Relaxed structures: P63/mmc Ti3AlC2(0001) on R-3m Ba2NF(0001)

7 cells of Ti3AlC2(0001) on 4 of Ba2NF(0001), with [41-50] along [1-210]; the film is strained by −2.0% and −2.0% in the plane and +1.2% along its normal. The learned potential PET-MAD placed the film on the substrate, for up to three pairs of terminations. DFT then relaxed up to 6 Å on each side of the interface, with the rest of the substrate held and the rest of the film rigid, and the same atoms of each slab alone.

The interface (14 Al, 32 Ba, 28 C, 16 F, 16 N and 42 Ti atoms), relaxed in r2SCAN+rVV10:
148
Lattice="-7.9535 0 0 3.9768 -6.888 0 0 0 57.6" pbc="T T F"
F -0.02 -4.599 6.751
F -2.008 -1.155 6.751
Ba 1.927 -5.778 8.012
Ba -0.062 -2.334 8.012
Ba -1.95 -5.724 8.105
Ba -3.938 -2.28 8.105
N -2.002 -3.446 9.496
N -3.991 -0.003 9.496
N 3.967 -6.882 9.728
N 1.979 -3.438 9.728
Ba -4.001 -4.602 11.112
Ba 0.028 -4.571 11.07
Ba -5.99 -1.158 11.112
Ba -1.96 -1.127 11.07
F -1.988 -5.74 12.973
F 1.988 -5.74 12.973
F -3.977 -2.296 12.973
F 0 -2.296 12.973
Ba -1.988 -3.444 14.755
Ba 1.988 -3.444 14.755
Ba -3.977 0 14.755
Ba 0 0 14.755
N -3.977 -4.592 16.257
N 0 -4.592 16.257
N -5.965 -1.148 16.257
N -1.988 -1.148 16.257
Ba -1.988 -5.74 17.759
Ba 1.988 -5.74 17.759
Ba -3.977 -2.296 17.759
Ba 0 -2.296 17.759
F -1.988 -3.444 19.542
F 1.988 -3.444 19.542
F -3.977 0 19.542
F 0 0 19.542
Ba -3.977 -4.592 21.325
Ba 0 -4.592 21.325
Ba -5.965 -1.148 21.325
Ba -1.988 -1.148 21.325
N -1.988 -5.74 22.827
N 1.988 -5.74 22.827
N -3.977 -2.296 22.827
N 0 -2.296 22.827
Ba -1.988 -3.444 24.329
Ba 1.988 -3.444 24.329
Ba -3.977 0 24.329
Ba 0 0 24.329
F -3.977 -4.592 26.112
F 0 -4.592 26.112
F -5.965 -1.148 26.112
F -1.988 -1.148 26.112
Ba -2.002 -5.734 27.882
Ba 1.972 -5.732 27.898
Ba -3.993 -2.288 27.893
Ba -0.015 -2.29 27.903
N -0.011 -6.871 29.36
N 3.965 -6.882 29.395
N -2.005 -3.45 29.382
N 1.96 -3.41 29.392
Ba -4.003 -4.584 30.882
Ba -0.029 -4.589 30.896
Ba -5.979 -1.127 30.891
Ba -2.014 -1.145 30.893
F 2.047 -3.974 33.047
F -0.086 -2.113 33.032
Ti -1.798 -6.265 34.449
Ti 1.046 -5.335 34.443
Ti -4.087 -4.319 34.441
Ti -1.283 -3.329 34.439
Ti -6.366 -2.38 34.449
Ti -0.653 -0.417 34.438
Ti -3.535 -1.338 34.453
C -0.109 -6.622 35.533
C 2.738 -5.637 35.499
C -2.383 -4.657 35.519
C 0.46 -3.673 35.505
C -4.644 -2.686 35.505
C -1.805 -1.699 35.51
C -6.917 -0.713 35.503
Ti -3.513 -5.966 36.821
Ti -0.677 -4.978 36.829
Ti 2.166 -4 36.829
Ti -2.953 -3.014 36.827
Ti -0.104 -2.033 36.83
Ti -5.221 -1.046 36.828
Ti -2.374 -0.061 36.831
C -1.811 -6.295 38.118
C 1.028 -5.311 38.118
C -4.084 -4.328 38.12
C -1.243 -3.342 38.12
C -6.356 -2.36 38.12
C -3.515 -1.374 38.119
C -0.675 -0.392 38.117
Ti -0.102 -6.621 39.213
Ti 2.739 -5.637 39.213
Ti -2.374 -4.653 39.213
Ti 0.466 -3.669 39.213
Ti -4.647 -2.685 39.213
Ti -1.806 -1.701 39.213
Ti -6.919 -0.717 39.213
Al -3.51 -5.964 41.507
Al -0.669 -4.98 41.507
Al 2.171 -3.996 41.507
Al -2.942 -3.012 41.507
Al -0.101 -2.028 41.507
Al -5.214 -1.044 41.507
Al -2.374 -0.06 41.507
Ti -0.102 -6.623 43.801
Ti 2.739 -5.639 43.801
Ti -2.374 -4.655 43.801
Ti 0.467 -3.671 43.801
Ti -4.646 -2.687 43.801
Ti -1.806 -1.703 43.801
Ti -6.919 -0.719 43.801
C -1.805 -6.296 44.906
C 1.035 -5.312 44.906
C -4.078 -4.328 44.906
C -1.237 -3.344 44.906
C -6.35 -2.36 44.906
C -3.51 -1.376 44.906
C -0.669 -0.392 44.906
Ti -3.511 -5.97 46.204
Ti -0.671 -4.986 46.204
Ti 2.17 -4.002 46.204
Ti -2.943 -3.018 46.204
Ti -0.103 -2.034 46.204
Ti -5.216 -1.05 46.204
Ti -2.375 -0.066 46.204
C -0.101 -6.626 47.497
C 2.74 -5.642 47.497
C -2.373 -4.658 47.497
C 0.467 -3.674 47.497
C -4.646 -2.69 47.497
C -1.805 -1.706 47.497
C -6.918 -0.722 47.497
Ti -1.806 -6.297 48.608
Ti 1.034 -5.313 48.608
Ti -4.079 -4.329 48.608
Ti -1.238 -3.345 48.608
Ti -6.351 -2.361 48.608
Ti -3.511 -1.377 48.608
Ti -0.67 -0.393 48.608
Al -3.509 -5.961 50.866
Al -0.668 -4.977 50.866
Al 2.172 -3.993 50.866
Al -2.941 -3.009 50.866
Al -0.1 -2.025 50.866
Al -5.213 -1.041 50.866
Al -2.372 -0.057 50.866

The strained slab of P63/mmc Ti3AlC2(0001) alone (14 Al, 28 C and 42 Ti atoms), relaxed in r2SCAN+rVV10:
84
Lattice="-7.9535 0 0 3.9768 -6.888 0 0 0 30.24" pbc="T T F"
Ti -1.86 -6.265 6.931
Ti 0.98 -5.281 6.93
Ti -4.133 -4.297 6.931
Ti -1.292 -3.313 6.931
Ti -6.405 -2.329 6.93
Ti -3.564 -1.345 6.931
Ti -0.724 -0.361 6.931
C -0.146 -6.592 7.987
C 2.695 -5.608 7.987
C -2.418 -4.624 7.987
C 0.422 -3.64 7.987
C -4.691 -2.656 7.987
C -1.85 -1.672 7.987
C -6.963 -0.688 7.987
Ti -3.555 -5.938 9.313
Ti -0.715 -4.954 9.314
Ti 2.126 -3.97 9.314
Ti -2.987 -2.986 9.314
Ti -0.147 -2.002 9.314
Ti -5.26 -1.018 9.314
Ti -2.419 -0.034 9.314
C -1.852 -6.267 10.605
C 0.989 -5.283 10.605
C -4.124 -4.299 10.605
C -1.284 -3.315 10.605
C -6.397 -2.331 10.605
C -3.556 -1.347 10.605
C -0.716 -0.363 10.605
Ti -0.142 -6.593 11.697
Ti 2.699 -5.609 11.697
Ti -2.415 -4.625 11.697
Ti 0.426 -3.641 11.697
Ti -4.687 -2.657 11.697
Ti -1.846 -1.673 11.697
Ti -6.959 -0.689 11.697
Al -3.55 -5.936 13.991
Al -0.709 -4.952 13.991
Al 2.131 -3.968 13.991
Al -2.982 -2.984 13.991
Al -0.141 -2 13.991
Al -5.254 -1.016 13.991
Al -2.414 -0.032 13.991
Ti -0.142 -6.595 16.284
Ti 2.699 -5.611 16.284
Ti -2.414 -4.627 16.284
Ti 0.426 -3.643 16.284
Ti -4.687 -2.659 16.284
Ti -1.846 -1.675 16.284
Ti -6.959 -0.691 16.284
C -1.846 -6.268 17.39
C 0.995 -5.284 17.39
C -4.118 -4.3 17.39
C -1.278 -3.316 17.39
C -6.391 -2.332 17.39
C -3.55 -1.348 17.39
C -0.709 -0.364 17.39
Ti -3.552 -5.942 18.688
Ti -0.711 -4.958 18.688
Ti 2.13 -3.974 18.688
Ti -2.983 -2.99 18.688
Ti -0.143 -2.006 18.688
Ti -5.256 -1.022 18.688
Ti -2.415 -0.038 18.688
C -0.141 -6.597 19.981
C 2.7 -5.613 19.981
C -2.413 -4.629 19.981
C 0.427 -3.645 19.981
C -4.686 -2.661 19.981
C -1.845 -1.677 19.981
C -6.958 -0.694 19.981
Ti -1.846 -6.269 21.091
Ti 0.994 -5.285 21.091
Ti -4.119 -4.301 21.091
Ti -1.278 -3.317 21.091
Ti -6.391 -2.333 21.091
Ti -3.551 -1.349 21.091
Ti -0.71 -0.365 21.091
Al -3.549 -5.933 23.35
Al -0.708 -4.949 23.35
Al 2.132 -3.965 23.35
Al -2.981 -2.981 23.35
Al -0.14 -1.997 23.35
Al -5.253 -1.013 23.35
Al -2.413 -0.029 23.35

The interface (14 Al, 32 Ba, 28 C, 16 F, 16 N and 42 Ti atoms), relaxed in r2SCAN+rVV10:
148
Lattice="-7.9535 0 0 3.9768 -6.888 0 0 0 57.6" pbc="T T F"
F -0.02 -4.599 6.74
F -2.008 -1.155 6.74
Ba 1.927 -5.778 8.002
Ba -0.062 -2.334 8.002
Ba -1.95 -5.724 8.095
Ba -3.938 -2.28 8.095
N -2.002 -3.446 9.486
N -3.991 -0.003 9.486
N 3.967 -6.882 9.718
N 1.979 -3.438 9.718
Ba -4.001 -4.602 11.101
Ba 0.028 -4.571 11.06
Ba -5.99 -1.158 11.101
Ba -1.96 -1.127 11.06
F -1.988 -5.74 12.962
F 1.988 -5.74 12.962
F -3.977 -2.296 12.962
F 0 -2.296 12.962
Ba -1.988 -3.444 14.745
Ba 1.988 -3.444 14.745
Ba -3.977 0 14.745
Ba 0 0 14.745
N -3.977 -4.592 16.247
N 0 -4.592 16.247
N -5.965 -1.148 16.247
N -1.988 -1.148 16.247
Ba -1.988 -5.74 17.749
Ba 1.988 -5.74 17.749
Ba -3.977 -2.296 17.749
Ba 0 -2.296 17.749
F -1.988 -3.444 19.532
F 1.988 -3.444 19.532
F -3.977 0 19.532
F 0 0 19.532
Ba -3.977 -4.592 21.314
Ba 0 -4.592 21.314
Ba -5.965 -1.148 21.314
Ba -1.988 -1.148 21.314
N -1.988 -5.74 22.816
N 1.988 -5.74 22.816
N -3.977 -2.296 22.816
N 0 -2.296 22.816
Ba -1.988 -3.444 24.319
Ba 1.988 -3.444 24.319
Ba -3.977 0 24.319
Ba 0 0 24.319
F -3.977 -4.592 26.101
F 0 -4.592 26.101
F -5.965 -1.148 26.101
F -1.988 -1.148 26.101
Ba -1.969 -5.785 27.895
Ba 2.001 -5.785 27.914
Ba -3.946 -2.357 27.92
Ba 0.018 -2.346 27.901
N -2.002 -3.441 29.327
N 0.007 -0.035 29.336
N 0.018 -6.873 29.449
N 2.016 -3.502 29.467
Ba -3.958 -4.721 30.935
Ba -0.003 -4.643 30.912
Ba -5.908 -1.23 30.914
Ba -1.937 -1.176 30.928
F 1.939 -5.649 32.56
F 0.127 -0.432 32.6
Al -0.986 -6.454 34.418
Al 1.819 -5.583 34.356
Al -0.395 -3.567 34.435
Al -5.442 -2.662 34.407
Al 0.15 -0.689 34.369
Al -3.102 -4.486 34.456
Al -2.706 -1.669 34.46
Ti -2.661 -6.226 36.642
Ti 0.176 -5.235 36.647
Ti -4.928 -4.259 36.637
Ti 0.759 -2.289 36.646
Ti -1.524 -0.328 36.614
Ti -2.084 -3.27 36.69
Ti -4.37 -1.307 36.669
C 0.747 -6.879 37.745
C -4.375 -5.901 37.737
C 1.316 -3.929 37.75
C -1.528 -4.919 37.765
C -3.807 -2.945 37.767
C -0.954 -1.952 37.758
C -6.08 -0.975 37.757
Ti -0.961 -6.551 39.049
Ti 1.88 -5.569 39.04
Ti -3.236 -4.587 39.049
Ti -5.508 -2.618 39.049
Ti 0.173 -0.645 39.042
Ti -0.39 -3.598 39.052
Ti -2.664 -1.627 39.051
C -2.665 -6.222 40.344
C 0.175 -5.238 40.344
C -4.938 -4.254 40.344
C -2.097 -3.27 40.344
C 0.743 -2.286 40.344
C -4.37 -1.302 40.344
C -1.529 -0.318 40.344
Ti 0.742 -6.877 41.448
Ti -4.371 -5.893 41.448
Ti -1.53 -4.909 41.448
Ti 1.31 -3.925 41.448
Ti -3.803 -2.941 41.448
Ti -0.962 -1.957 41.448
Ti -6.075 -0.973 41.448
Al -0.962 -6.546 43.743
Al 1.878 -5.562 43.743
Al -3.235 -4.578 43.743
Al -0.394 -3.594 43.743
Al -5.507 -2.61 43.743
Al -2.667 -1.626 43.743
Al 0.174 -0.642 43.743
Ti 0.741 -6.873 46.037
Ti -4.372 -5.889 46.037
Ti -1.531 -4.905 46.037
Ti 1.31 -3.921 46.037
Ti -3.803 -2.937 46.037
Ti -0.963 -1.953 46.037
Ti -6.076 -0.969 46.037
C -2.667 -6.217 47.135
C 0.174 -5.233 47.135
C -4.939 -4.249 47.135
C -2.099 -3.265 47.135
C 0.742 -2.281 47.135
C -4.371 -1.297 47.135
C -1.531 -0.313 47.135
Ti -0.965 -6.545 48.429
Ti 1.876 -5.561 48.429
Ti -3.237 -4.577 48.429
Ti -0.396 -3.593 48.429
Ti -5.51 -2.609 48.429
Ti -2.669 -1.625 48.429
Ti 0.172 -0.641 48.429
C 0.742 -6.875 49.753
C -4.371 -5.891 49.753
C -1.53 -4.907 49.753
C 1.311 -3.923 49.753
C -3.802 -2.939 49.753
C -0.962 -1.955 49.753
C -6.075 -0.971 49.753
Ti -2.666 -6.22 50.843
Ti 0.175 -5.236 50.843
Ti -4.938 -4.252 50.843
Ti -2.098 -3.267 50.843
Ti 0.743 -2.284 50.843
Ti -4.37 -1.299 50.843
Ti -1.53 -0.316 50.843

The strained slab of P63/mmc Ti3AlC2(0001) alone (14 Al, 28 C and 42 Ti atoms), relaxed in r2SCAN+rVV10:
84
Lattice="-7.9535 0 0 3.9768 -6.888 0 0 0 30.24" pbc="T T F"
Al -0.941 -6.561 6.905
Al 1.9 -5.577 6.905
Al -3.213 -4.593 6.905
Al -0.373 -3.61 6.905
Al -5.486 -2.625 6.905
Al -2.645 -1.641 6.905
Al 0.196 -0.658 6.905
Ti -2.642 -6.244 9.158
Ti 0.199 -5.26 9.158
Ti -4.914 -4.276 9.158
Ti -2.073 -3.292 9.158
Ti 0.767 -2.308 9.158
Ti -4.346 -1.324 9.158
Ti -1.505 -0.34 9.158
C -4.355 -5.914 10.266
C -1.514 -4.93 10.266
C 1.327 -3.946 10.266
C -3.786 -2.962 10.266
C -0.946 -1.978 10.266
C -6.059 -0.994 10.266
C -3.218 -0.01 10.266
Ti -0.945 -6.568 11.555
Ti 1.895 -5.584 11.555
Ti -3.218 -4.6 11.555
Ti -0.377 -3.616 11.555
Ti -5.49 -2.632 11.555
Ti -2.65 -1.648 11.555
Ti 0.191 -0.664 11.555
C -2.649 -6.239 12.852
C 0.191 -5.255 12.852
C -4.922 -4.271 12.852
C -2.081 -3.287 12.852
C 0.759 -2.303 12.852
C -4.354 -1.319 12.852
C -1.513 -0.335 12.852
Ti -4.355 -5.91 13.956
Ti -1.514 -4.926 13.956
Ti 1.326 -3.942 13.956
Ti -3.787 -2.958 13.956
Ti -0.946 -1.974 13.956
Ti -6.059 -0.99 13.956
Ti -3.219 -0.006 13.956
Al -0.946 -6.563 16.251
Al 1.894 -5.579 16.251
Al -3.219 -4.595 16.251
Al -0.378 -3.611 16.251
Al -5.491 -2.627 16.251
Al -2.651 -1.643 16.251
Al 0.19 -0.659 16.251
Ti -4.355 -5.906 18.545
Ti -1.515 -4.922 18.545
Ti 1.326 -3.938 18.545
Ti -3.787 -2.954 18.545
Ti -0.947 -1.97 18.545
Ti -6.06 -0.986 18.545
Ti -3.219 -0.002 18.545
C -2.651 -6.233 19.643
C 0.19 -5.25 19.643
C -4.923 -4.266 19.643
C -2.083 -3.282 19.643
C 0.758 -2.298 19.643
C -4.355 -1.314 19.643
C -1.514 -0.33 19.643
Ti -0.948 -6.562 20.937
Ti 1.892 -5.578 20.937
Ti -3.221 -4.594 20.937
Ti -0.38 -3.61 20.937
Ti -5.493 -2.626 20.937
Ti -2.653 -1.642 20.937
Ti 0.188 -0.658 20.937
C -4.354 -5.908 22.261
C -1.514 -4.924 22.261
C 1.327 -3.94 22.261
C -3.786 -2.956 22.261
C -0.946 -1.972 22.261
C -6.059 -0.988 22.261
C -3.218 -0.004 22.261
Ti -2.65 -6.236 23.35
Ti 0.191 -5.252 23.35
Ti -4.922 -4.268 23.35
Ti -2.082 -3.284 23.35
Ti 0.759 -2.3 23.35
Ti -4.354 -1.316 23.35
Ti -1.514 -0.332 23.35
